Relaxed structures from a DFT study of a free-standing (10-10) film of 12 cation layers cut from α (corundum, R-3c) Al2O3; indexed on a 4.8 × 4.8 × 13.0 Å cell, with 3 H2O taken up on each face per 62 Å² cell

They can include metastable forms, forms that only their symmetry keeps from distorting, and reference structures, such as a clean host or a free molecule. Many lattices were held, and may come from another functional. Learned potentials proposed many of the starting structures, and made any amorphous part.

A film (48 Al, 12 H and 78 O atoms), relaxed in r2SCAN+rVV10:
138
Lattice="4.7496 0 0 0 12.9631 0 0 0 33.7" pbc="T T F"
H 3.087 0.95 6.976
H 0.859 11.79 7.729
O 3.251 1.207 7.885
H 3.519 8.861 7.886
O 1.795 11.813 7.952
O 2.604 8.93 8.195
H 3.664 2.604 8.425
H 0.185 1.028 8.529
O 1.824 5.733 8.612
O 3.902 3.329 9.085
Al 2.408 7.305 9.132
Al 2.454 0.157 9.153
Al 2.295 10.517 9.237
H 0.004 10.629 9.202
O 0.766 1.055 9.325
O 0.594 9.825 9.285
O 3.793 11.813 9.318
Al 2.523 4.404 9.466
O 4.115 7.411 9.529
O 1.626 11.892 10.54
O 3.298 1.101 10.576
Al 4.726 2.432 10.555
O 1.568 3.365 10.642
Al 4.728 12.674 10.643
O 1.479 7.587 10.684
Al 4.718 8.855 10.651
O 3.269 5.308 10.765
Al 4.704 6.34 10.823
O 3.067 9.698 10.789
O 0.734 1.097 11.849
Al 2.393 1.883 11.993
O 3.819 3.184 12.031
O 4.035 7.59 12.042
Al 2.353 11.048 12.003
Al 2.391 4.549 12.122
Al 2.368 8.426 12.089
O 0.901 9.714 12.062
O 4.007 11.89 12.149
O 0.769 5.421 12.185
O 1.643 3.224 13.264
O 3.087 9.734 13.327
Al 0.009 0.243 13.371
Al 4.747 4.061 13.405
Al 4.739 10.559 13.416
O 1.446 11.891 13.393
O 3.102 1.068 13.496
O 3.318 5.381 13.476
Al 0.016 6.725 13.496
O 1.662 7.558 13.569
O 0.747 5.392 14.698
O 4.026 11.881 14.669
O 0.923 1.083 14.754
Al 2.377 2.386 14.766
Al 2.387 6.244 14.828
O 3.834 7.558 14.84
Al 2.375 8.89 14.812
Al 2.379 12.709 14.763
O 4.024 3.229 14.886
O 0.724 9.722 14.915
O 3.103 1.073 16.021
Al 0.002 1.91 16.134
O 1.459 3.237 16.145
O 1.65 7.56 16.084
Al 0.006 4.555 16.171
Al 0.004 8.407 16.198
O 3.297 9.72 16.179
Al 0.002 11.042 16.153
O 3.11 5.399 16.299
O 1.651 11.879 16.259
O 4.021 3.236 17.402
O 0.731 9.719 17.442
Al 2.377 0.228 17.502
Al 2.376 4.079 17.53
Al 2.379 10.556 17.548
O 3.834 11.878 17.522
O 0.732 1.074 17.617
O 0.922 5.397 17.555
Al 2.38 6.724 17.566
O 4.028 7.562 17.68
O 3.107 5.406 18.815
O 1.657 11.876 18.786
O 3.296 1.077 18.861
Al 4.744 2.391 18.872
Al 0.005 6.249 18.934
O 1.459 7.552 18.946
Al 0.003 8.889 18.937
Al 0.006 12.708 18.889
O 1.634 3.243 19.003
O 3.105 9.717 19.031
O 0.72 1.077 20.132
Al 2.366 1.91 20.205
O 3.813 3.254 20.225
O 4.029 7.567 20.205
Al 2.384 4.574 20.295
Al 2.373 8.392 20.329
O 0.935 9.707 20.308
Al 2.392 11.039 20.284
O 0.739 5.411 20.437
O 4.044 11.865 20.374
O 1.613 3.215 21.516
Al 0.013 0.209 21.612
Al 4.74 4.087 21.579
O 3.125 9.709 21.551
O 1.481 11.884 21.639
O 3.097 1.046 21.659
O 3.313 5.451 21.67
Al 4.739 6.753 21.707
Al 0.029 10.551 21.697
O 1.648 7.538 21.851
Al 2.428 2.296 22.878
O 3.862 3.328 22.936
O 4.065 11.901 22.911
O 0.903 1.049 23.016
Al 2.414 12.744 23.049
O 0.814 5.27 23.059
Al 2.405 6.204 23.145
O 3.833 7.535 23.124
Al 2.404 8.925 23.057
O 0.756 9.707 23.161
O 3.016 1.225 24.172
Al 4.609 4.233 24.236
O 1.616 7.581 24.375
O 3.339 9.786 24.382
O 1.789 11.774 24.416
Al 4.677 8.479 24.546
H 2.378 10.97 24.499
Al 0.087 11.082 24.463
Al 4.723 1.332 24.569
O 3.23 5.308 24.616
O 0.558 2.904 25.089
H 2.197 7.609 25.171
H 3.468 6.033 25.276
O 4.527 12.669 25.505
O 0.587 9.786 25.748
O 3.881 7.43 25.816
H 3.613 12.738 25.814
H 1.523 9.809 25.971
H 4.045 7.687 26.724

A film (48 Al, 12 H and 78 O atoms), relaxed in r2SCAN+rVV10:
138
Lattice="4.7496 0 0 0 12.9631 0 0 0 33.7" pbc="T T F"
H 3.073 0.948 6.981
H 1.747 8.976 7.567
H 0.844 11.779 7.77
O 3.238 1.203 7.89
O 1.789 11.793 7.958
O 2.488 8.862 8.173
H 3.664 2.598 8.433
H 0.18 1.025 8.535
O 1.827 5.714 8.608
O 3.905 3.323 9.091
Al 2.422 7.282 9.128
Al 2.449 0.156 9.164
H 4.727 10.656 9.227
O 0.762 1.05 9.33
O 0.578 9.864 9.312
Al 2.293 10.515 9.265
O 3.784 11.824 9.328
Al 2.524 4.394 9.471
O 4.111 7.429 9.541
O 3.295 1.103 10.584
Al 4.723 2.431 10.565
O 1.569 3.36 10.65
Al 4.717 8.852 10.643
O 1.626 11.9 10.552
O 1.479 7.573 10.689
Al 4.724 12.678 10.654
O 3.269 5.308 10.765
Al 4.702 6.346 10.828
O 3.059 9.691 10.778
O 0.729 1.098 11.856
Al 2.389 1.886 11.999
O 3.816 3.186 12.037
O 4.031 7.59 12.049
Al 2.348 11.045 12.013
Al 2.39 4.551 12.125
Al 2.363 8.417 12.087
O 0.899 9.711 12.064
O 0.765 5.419 12.189
O 4.003 11.886 12.153
O 1.641 3.225 13.268
O 3.083 9.733 13.324
Al 0.004 0.242 13.378
Al 4.745 4.062 13.409
Al 4.736 10.556 13.417
O 1.442 11.891 13.398
O 3.099 1.068 13.499
O 3.315 5.382 13.48
Al 0.012 6.725 13.5
O 1.658 7.558 13.573
O 0.744 5.392 14.701
O 4.022 11.88 14.671
O 0.919 1.083 14.758
Al 2.374 2.387 14.77
Al 2.384 6.245 14.83
O 3.831 7.559 14.843
Al 2.372 8.89 14.812
Al 2.375 12.71 14.766
O 4.021 3.23 14.888
O 0.721 9.722 14.916
O 3.1 1.074 16.023
Al 4.748 1.912 16.136
O 1.456 3.238 16.147
O 1.646 7.562 16.085
Al 0.002 4.556 16.173
Al 0.001 8.408 16.199
O 3.294 9.721 16.178
Al 4.748 11.042 16.154
O 3.107 5.4 16.3
O 1.647 11.88 16.26
O 4.017 3.238 17.402
O 0.727 9.721 17.441
Al 2.374 0.229 17.503
Al 2.373 4.082 17.53
Al 2.376 10.557 17.546
O 3.83 11.879 17.521
O 0.728 1.075 17.617
O 0.918 5.399 17.556
Al 2.376 6.725 17.566
O 4.024 7.564 17.679
O 3.104 5.408 18.814
O 1.654 11.879 18.785
O 3.293 1.079 18.86
Al 4.741 2.393 18.872
Al 0.001 6.251 18.933
O 1.456 7.554 18.945
Al 4.749 8.891 18.936
Al 0.003 12.711 18.887
O 1.631 3.245 19.002
O 3.102 9.719 19.029
O 0.717 1.08 20.13
Al 2.363 1.913 20.203
O 3.809 3.256 20.223
O 4.026 7.569 20.202
Al 2.381 4.577 20.294
Al 2.37 8.395 20.326
O 0.932 9.71 20.305
Al 2.389 11.042 20.282
O 0.736 5.413 20.434
O 4.041 11.868 20.371
O 1.609 3.218 21.514
O 3.122 9.712 21.548
Al 0.01 0.212 21.609
Al 4.736 4.09 21.576
O 1.478 11.888 21.636
O 3.094 1.049 21.657
O 3.309 5.454 21.666
Al 4.736 6.755 21.704
Al 0.025 10.555 21.693
O 1.645 7.542 21.848
Al 2.424 2.3 22.875
O 3.859 3.331 22.933
O 4.061 11.904 22.907
O 0.9 1.052 23.013
Al 2.41 12.748 23.045
O 0.81 5.275 23.054
Al 2.402 6.208 23.14
O 3.83 7.539 23.119
Al 2.401 8.928 23.053
O 0.753 9.711 23.156
O 3.013 1.228 24.168
Al 4.606 4.237 24.231
O 1.613 7.585 24.37
O 3.336 9.789 24.377
O 1.786 11.777 24.411
Al 4.674 8.483 24.541
H 2.376 10.974 24.494
Al 0.084 11.085 24.459
Al 4.721 1.336 24.565
O 3.227 5.311 24.611
O 0.558 2.908 25.082
H 2.194 7.613 25.166
H 3.465 6.037 25.27
O 4.524 12.673 25.501
O 0.585 9.789 25.743
O 3.878 7.433 25.81
H 3.609 12.741 25.807
H 1.521 9.813 25.965
H 4.044 7.689 26.719

A film (48 Al, 12 H and 78 O atoms), relaxed in r2SCAN+rVV10:
138
Lattice="4.7496 0 0 0 12.9631 0 0 0 33.7" pbc="T T F"
H 3.076 0.952 6.982
H 1.75 8.979 7.567
H 0.848 11.782 7.77
O 3.242 1.206 7.89
O 1.793 11.796 7.958
O 2.491 8.865 8.173
H 3.668 2.601 8.432
H 0.183 1.027 8.535
O 1.831 5.717 8.607
O 3.909 3.326 9.091
Al 2.426 7.285 9.128
Al 2.452 0.159 9.164
H 4.731 10.659 9.227
O 0.765 1.053 9.33
O 0.582 9.867 9.312
Al 2.297 10.517 9.265
O 3.787 11.827 9.328
Al 2.527 4.397 9.47
O 4.115 7.432 9.541
O 3.299 1.106 10.584
Al 4.727 2.435 10.564
O 1.572 3.363 10.649
Al 4.721 8.855 10.643
O 1.63 11.903 10.552
O 1.483 7.576 10.689
Al 4.728 12.682 10.654
O 3.273 5.311 10.765
Al 4.706 6.349 10.828
O 3.063 9.694 10.778
O 0.732 1.101 11.856
Al 2.392 1.889 11.998
O 3.82 3.189 12.036
O 4.035 7.593 12.049
Al 2.351 11.048 12.013
Al 2.393 4.554 12.125
Al 2.366 8.42 12.087
O 0.903 9.714 12.064
O 0.769 5.422 12.188
O 4.007 11.889 12.153
O 1.644 3.228 13.268
O 3.087 9.736 13.323
Al 0.008 0.245 13.378
Al 4.748 4.065 13.409
Al 4.74 10.559 13.417
O 1.445 11.894 13.398
O 3.102 1.071 13.499
O 3.319 5.385 13.479
Al 0.015 6.728 13.499
O 1.662 7.561 13.572
O 0.747 5.395 14.701
O 4.025 11.883 14.671
O 0.922 1.086 14.757
Al 2.377 2.39 14.769
Al 2.387 6.248 14.83
O 3.834 7.562 14.842
Al 2.376 8.893 14.811
Al 2.378 12.713 14.766
O 4.024 3.232 14.888
O 0.725 9.725 14.915
O 3.103 1.076 16.022
Al 0.002 1.915 16.136
O 1.459 3.241 16.146
O 1.649 7.565 16.084
Al 0.005 4.558 16.172
Al 0.004 8.411 16.198
O 3.297 9.724 16.178
Al 0.002 11.045 16.154
O 3.11 5.402 16.299
O 1.651 11.883 16.26
O 4.02 3.24 17.402
O 0.731 9.723 17.441
Al 2.376 0.232 17.503
Al 2.376 4.084 17.529
Al 2.379 10.56 17.547
O 3.834 11.882 17.523
O 0.731 1.078 17.617
O 0.921 5.402 17.554
Al 2.379 6.728 17.565
O 4.027 7.566 17.679
O 3.107 5.411 18.813
O 1.656 11.882 18.786
O 3.296 1.082 18.859
Al 4.743 2.396 18.871
Al 0.004 6.253 18.931
O 1.459 7.557 18.944
Al 0.003 8.893 18.934
Al 0.005 12.714 18.89
O 1.634 3.248 19
O 3.106 9.723 19.029
O 0.719 1.083 20.129
Al 2.365 1.916 20.202
O 3.812 3.259 20.222
O 4.029 7.573 20.202
Al 2.382 4.578 20.292
Al 2.374 8.399 20.323
O 0.936 9.713 20.303
Al 2.391 11.047 20.284
O 0.737 5.415 20.433
O 4.044 11.871 20.378
O 1.612 3.222 21.513
O 3.125 9.718 21.547
Al 0.015 0.224 21.614
Al 4.737 4.09 21.576
O 1.479 11.893 21.637
O 3.096 1.051 21.652
O 3.311 5.455 21.664
Al 4.739 6.755 21.702
Al 0.03 10.559 21.688
O 1.649 7.543 21.845
Al 2.425 2.296 22.874
O 3.858 3.334 22.937
O 4.068 11.914 22.923
O 0.899 1.068 23.012
Al 2.404 8.926 23.047
O 0.809 5.283 23.051
Al 2.404 6.211 23.136
O 3.832 7.539 23.116
O 0.752 9.705 23.148
Al 2.41 12.753 23.058
O 3.017 1.213 24.161
Al 4.604 4.249 24.23
O 1.616 7.593 24.37
O 3.344 9.782 24.373
Al 0.085 11.091 24.437
O 1.8 11.742 24.389
Al 4.679 8.487 24.536
H 2.4 10.949 24.473
Al 4.706 1.36 24.574
O 3.223 5.32 24.609
O 0.552 2.928 25.092
H 2.199 7.618 25.165
H 3.464 6.045 25.268
O 4.64 12.744 25.529
O 0.589 9.812 25.743
O 3.89 7.44 25.81
H 1.535 9.826 25.931
H 0.632 12.629 26.134
H 4.055 7.695 26.718
